Relaxed structures: P63/m Ca5P3O12F(0001) on R-3c Al2O3(0001)

1 cell of Ca5P3O12F(0001) on 4 of Al2O3(0001), with [1-210] along [1-210]; the film is strained by +1.9% and +1.9% in the plane and −1.1% along its normal. The learned potential PET-MAD placed the film on the substrate, for up to three pairs of terminations. DFT then relaxed up to 6 Å on each side of the interface, with the rest of the substrate held and the rest of the film rigid, and the same atoms of each slab alone.

The interface (64 Al, 30 Ca, 6 F, 168 O and 18 P atoms), relaxed in r2SCAN+rVV10:
286
Lattice="9.4981 0 0 -4.7491 8.2256 0 0 0 50.4" pbc="T T F"
Al 0.001 2.742 6.692
Al 4.75 2.742 6.692
Al -2.374 6.855 6.692
Al 2.375 6.855 6.692
O 3.249 0.062 6.884
O 7.998 0.062 6.884
O 0.804 1.268 6.884
O 5.553 1.268 6.884
O 3.071 2.781 6.884
O 7.82 2.781 6.884
O 0.875 4.175 6.884
O 5.624 4.175 6.884
O -1.571 5.381 6.884
O 3.178 5.381 6.884
O 0.697 6.894 6.884
O 5.446 6.894 6.884
Al 2.375 1.37 7.767
Al 7.124 1.37 7.767
Al 0 5.483 7.767
Al 4.749 5.483 7.767
Al 0 0 8.03
Al 4.749 0 8.03
Al -2.374 4.112 8.03
Al 2.375 4.112 8.03
O 1.637 0.089 9.031
O 6.386 0.089 9.031
O 3.853 1.371 9.032
O 8.602 1.371 9.032
O 1.634 2.649 9.03
O 6.383 2.649 9.03
O -0.737 4.202 9.031
O 4.012 4.202 9.031
O 1.478 5.484 9.032
O 6.227 5.484 9.032
O -0.74 6.762 9.03
O 4.009 6.762 9.03
Al 0 2.741 9.906
Al 4.749 2.741 9.906
Al -2.375 6.854 9.906
Al 2.375 6.854 9.906
Al 2.374 1.371 10.362
Al 7.123 1.371 10.362
Al 0 5.484 10.362
Al 4.749 5.484 10.362
O 0.727 1.482 11.208
O 5.476 1.482 11.208
O -1.454 2.742 11.208
O 3.295 2.742 11.208
O 0.727 4.001 11.208
O 5.476 4.001 11.208
O -1.647 5.595 11.208
O 3.102 5.595 11.208
O -3.829 6.855 11.208
O 0.92 6.855 11.208
O -1.647 8.114 11.208
O 3.102 8.114 11.208
Al 0 0 12.046
Al 4.749 0 12.046
Al -2.375 4.113 12.046
Al 2.375 4.113 12.046
Al 0 2.742 12.529
Al 4.749 2.742 12.529
Al -2.375 6.855 12.529
Al 2.374 6.855 12.529
O 1.454 0 13.367
O 6.203 0 13.367
O -0.727 1.26 13.367
O 4.022 1.26 13.367
O 1.647 2.853 13.367
O 6.396 2.853 13.367
O -0.92 4.113 13.367
O 3.829 4.113 13.367
O -3.102 5.372 13.367
O 1.647 5.372 13.367
O -0.727 6.966 13.367
O 4.022 6.966 13.367
Al 2.374 1.371 14.205
Al 7.124 1.371 14.205
Al 0 5.484 14.205
Al 4.749 5.484 14.205
Al 0 0 14.688
Al 4.749 0 14.688
Al -2.375 4.113 14.688
Al 2.375 4.113 14.688
O 3.102 0.111 15.526
O 7.851 0.111 15.526
O 0.92 1.371 15.526
O 5.669 1.371 15.526
O 3.102 2.631 15.526
O 7.851 2.631 15.526
O 0.727 4.224 15.526
O 5.476 4.224 15.526
O -1.454 5.484 15.526
O 3.295 5.484 15.526
O 0.727 6.743 15.526
O 5.476 6.743 15.526
Al 0 2.742 16.364
Al 4.749 2.742 16.364
Al -2.375 6.855 16.364
Al 2.374 6.855 16.364
Al 2.374 1.371 16.846
Al 7.124 1.371 16.846
Al 0 5.484 16.846
Al 4.749 5.484 16.846
O -0.727 1.482 17.684
O 4.022 1.482 17.684
O 1.454 2.742 17.684
O 6.203 2.742 17.684
O -0.727 4.001 17.684
O 4.022 4.001 17.684
O -3.102 5.595 17.684
O 1.647 5.595 17.684
O -0.92 6.855 17.684
O 3.829 6.855 17.684
O -3.102 8.114 17.684
O 1.647 8.114 17.684
Al 4.755 -0.001 18.518
Al -2.374 4.113 18.541
Al 2.372 4.118 18.518
Al 4.745 8.221 18.518
Al -0.011 2.74 19.003
Al 4.753 2.752 19.003
Al -2.368 6.846 19.003
Al 2.374 6.854 18.98
O 3.284 0.023 19.842
O 0.754 1.256 19.842
O 3.086 2.833 19.842
O 3.1 5.399 19.847
O 0.752 6.956 19.847
O 3.273 8.209 19.848
O 5.489 1.286 19.871
O 7.849 2.84 19.871
O 0.892 4.109 19.873
O 5.659 4.12 19.872
O -1.635 5.378 19.872
O -4.005 6.943 19.872
Al 2.375 1.371 20.746
Al 7.123 1.371 20.855
Al 0 5.482 20.855
Al 4.751 5.484 20.855
Al 4.759 0.03 21.11
Al 2.345 4.107 21.11
Al -4.728 8.203 21.11
Al -2.374 4.112 21.16
O 8.618 1.275 21.913
O 3.92 4.237 21.912
O -0.664 6.826 21.911
O 1.626 0.065 22.039
O 6.308 0.108 22.037
O 3.88 1.375 22.039
O 1.619 2.672 22.039
O 1.501 5.408 22.037
O 4.064 6.821 22.037
O 6.419 2.704 22.077
O -0.802 4.207 22.077
O 6.257 5.427 22.076
Al 2.375 6.854 22.186
Al -0.099 2.683 22.43
Al 4.748 2.857 22.43
Al -2.273 6.798 22.43
Ca 2.374 1.371 23.766
O -0.138 2.258 24.226
O 4.399 3.102 24.226
O -1.887 6.974 24.227
O 7.868 0.416 25.273
O 3.55 5.314 25.276
O 0.452 6.604 25.277
O 0.91 0.304 25.4
O 4.029 0.634 25.401
P -0.335 1.209 25.386
Ca 6.085 2.016 25.411
O 2.184 3.17 25.403
P 3.59 3.796 25.388
Ca -0.042 4.26 25.412
Ca 5.827 6.058 25.411
P -0.882 7.33 25.388
F 7.123 4.112 25.455
O -0.314 2.102 26.639
O 4.353 3.33 26.64
O -1.667 6.903 26.641
Ca 2.374 6.855 26.841
Ca 2.373 1.368 27.101
O 6.311 1.268 27.52
O 0.486 4.825 27.523
O 5.071 6.234 27.521
P 5.515 0.79 28.75
O 2.64 5.153 28.724
O 0.768 7.469 28.727
O 3.711 7.932 28.727
O 4.077 1.333 28.762
Ca 8.275 2.095 28.768
O 1.551 2.861 28.764
Ca 4.801 4.119 28.768
F 7.122 4.109 28.789
P 1.302 4.378 28.751
Ca -1.208 6.116 28.77
P 5.052 7.162 28.751
O -3.258 8.137 28.764
O 6.315 1.284 29.974
O 0.477 4.825 29.977
O 5.08 6.221 29.975
Ca 2.375 1.367 30.43
Ca 2.372 6.851 30.45
O -0.337 2.002 30.909
O 4.274 3.395 30.906
O -1.57 6.933 30.909
O 7.931 0.14 32.137
O 0.983 0.26 32.134
O 4.028 0.719 32.136
P -0.339 1.07 32.136
Ca 5.978 2.091 32.137
O 2.109 3.124 32.137
P 3.472 3.865 32.136
Ca -0.052 4.128 32.137
F 7.123 4.111 32.139
O 3.28 5.393 32.135
Ca 5.943 6.111 32.139
O 0.656 6.795 32.138
P -0.763 7.394 32.138
O -0.332 1.997 33.367
O 4.275 3.398 33.365
O -1.57 6.936 33.369
Ca 2.373 1.368 33.842
Ca 2.374 6.852 33.823
O 6.318 1.285 34.299
O 0.469 4.822 34.302
O 5.076 6.221 34.299
P 5.508 0.826 35.528
O 4.09 1.426 35.527
Ca -1.199 2.107 35.528
O 1.465 2.826 35.53
Ca 4.801 4.092 35.528
F 7.122 4.11 35.53
P 1.275 4.354 35.529
O 2.638 5.094 35.526
Ca -1.231 6.131 35.531
P 5.085 7.15 35.529
O 0.718 7.501 35.527
O 3.761 7.96 35.53
O -3.185 8.079 35.527
O 6.315 1.284 36.758
O 0.477 4.825 36.76
O 5.08 6.221 36.759
Ca 2.375 1.367 37.214
Ca 2.372 6.851 37.234
O -0.337 2.002 37.693
O 4.274 3.395 37.69
O -1.57 6.933 37.693
O 7.984 0.101 38.895
P -0.316 1.068 38.92
Ca 5.963 2.101 38.912
P 3.459 3.847 38.92
F -2.372 4.112 38.906
Ca -0.051 4.108 38.915
O 3.217 5.367 38.894
Ca 5.961 6.12 38.916
O 0.663 6.86 38.899
P -0.773 7.416 38.923
O 1.018 0.291 38.962
O 3.983 0.735 38.965
O 2.121 3.077 38.969
O -0.364 2.005 40.14
O 4.304 3.425 40.135
O -1.564 6.907 40.142
Ca 2.375 6.854 40.501
Ca 2.371 1.363 40.898
O 6.393 1.379 41.08
O 0.338 4.835 41.089
O 5.122 6.107 41.085
Ca -1.178 2.119 42.23
Ca 4.791 4.064 42.23
O 2.602 5.027 42.155
Ca -1.256 6.143 42.232
O 0.67 7.562 42.16
O 3.835 7.969 42.165
P 5.599 0.881 42.317
P 1.177 4.407 42.322
P 5.082 7.041 42.323
O 4.268 1.628 42.408
O 1.204 2.881 42.417
F 7.117 4.109 42.419
O -3.105 7.821 42.419
O 6.518 1.056 43.55
O 0.57 5.117 43.557
O 4.77 6.156 43.555
Ca 2.367 6.853 43.686

The strained slab of P63/m Ca5P3O12F(0001) alone (30 Ca, 6 F, 72 O and 18 P atoms), relaxed in r2SCAN+rVV10:
126
Lattice="9.4981 0 0 -4.7491 8.2256 0 0 0 33.6" pbc="T T F"
Ca 2.372 1.367 6.942
O -0.025 2.063 7.081
O 4.175 3.094 7.081
O -1.782 7.166 7.081
O 7.85 0.397 8.216
F 7.121 4.109 8.214
O 3.545 5.332 8.218
O 0.472 6.593 8.216
P -0.34 1.183 8.312
P 3.57 3.806 8.313
P -0.862 7.334 8.312
Ca 5.995 2.067 8.398
Ca -0.047 4.152 8.399
Ca 5.918 6.105 8.398
O 0.909 0.26 8.477
O 4.064 0.653 8.475
O 2.144 3.188 8.476
O -0.383 2.12 9.547
O 4.401 3.373 9.549
O -1.652 6.831 9.548
Ca 2.372 6.85 9.743
Ca 2.373 1.366 10.127
O 6.309 1.31 10.491
O 0.45 4.801 10.493
O 5.109 6.208 10.492
P 5.518 0.802 11.71
O 4.081 1.354 11.733
Ca 8.28 2.091 11.72
O 1.527 2.85 11.734
Ca 4.798 4.113 11.72
F 7.123 4.106 11.726
P 1.288 4.371 11.711
O 2.629 5.138 11.666
Ca -1.21 6.118 11.721
P 5.062 7.148 11.711
O 0.764 7.482 11.667
O 3.726 7.925 11.668
O -3.24 8.118 11.734
O 6.314 1.281 12.941
O 0.476 4.822 12.943
O 5.08 6.218 12.942
Ca 2.374 1.364 13.397
Ca 2.371 6.849 13.417
O -0.338 1.999 13.876
O 4.273 3.393 13.873
O -1.57 6.93 13.876
O 7.931 0.137 15.103
O 0.983 0.257 15.1
O 4.027 0.716 15.102
P -0.34 1.067 15.103
Ca 5.978 2.088 15.103
O 2.109 3.121 15.104
P 3.471 3.862 15.102
Ca -0.052 4.125 15.103
F 7.122 4.108 15.105
O 3.28 5.391 15.102
Ca 5.943 6.108 15.105
O 0.656 6.792 15.104
P -0.763 7.391 15.105
O -0.332 1.994 16.333
O 4.274 3.395 16.332
O -1.57 6.933 16.335
Ca 2.372 1.365 16.808
Ca 2.373 6.849 16.789
O 6.317 1.282 17.265
O 0.469 4.819 17.268
O 5.076 6.218 17.266
P 5.508 0.823 18.494
O 4.09 1.423 18.494
Ca -1.2 2.104 18.495
O 1.465 2.823 18.496
Ca 4.8 4.089 18.494
F 7.122 4.107 18.497
P 1.274 4.351 18.496
O 2.638 5.092 18.492
Ca -1.232 6.128 18.497
P 5.084 7.147 18.495
O 0.717 7.498 18.494
O 3.761 7.957 18.497
O -3.186 8.076 18.493
O 6.314 1.281 19.724
O 0.476 4.822 19.727
O 5.08 6.218 19.725
Ca 2.374 1.364 20.18
Ca 2.371 6.849 20.2
O -0.338 1.999 20.659
O 4.273 3.393 20.656
O -1.57 6.93 20.659
O 7.984 0.098 21.861
O 1.018 0.288 21.929
O 3.983 0.732 21.931
P -0.317 1.065 21.886
Ca 5.963 2.098 21.878
O 2.12 3.074 21.936
P 3.459 3.844 21.886
F -2.372 4.109 21.872
Ca -0.051 4.105 21.881
O 3.216 5.364 21.86
Ca 5.961 6.117 21.882
O 0.662 6.857 21.866
P -0.774 7.413 21.889
O -0.365 2.002 23.106
O 4.303 3.422 23.102
O -1.565 6.904 23.108
Ca 2.374 6.851 23.468
Ca 2.371 1.361 23.864
O 6.393 1.376 24.047
O 0.337 4.832 24.055
O 5.121 6.104 24.051
O 2.601 5.024 25.122
O 0.669 7.559 25.126
O 3.835 7.966 25.132
Ca -1.178 2.116 25.196
Ca 4.791 4.061 25.197
Ca -1.256 6.14 25.199
P 5.599 0.878 25.283
P 1.176 4.404 25.288
P 5.082 7.038 25.29
O 4.267 1.625 25.375
O 1.204 2.878 25.383
F 7.116 4.106 25.385
O -3.105 7.819 25.385
O 6.518 1.053 26.517
O 0.57 5.114 26.524
O 4.77 6.153 26.522
Ca 2.366 6.85 26.652
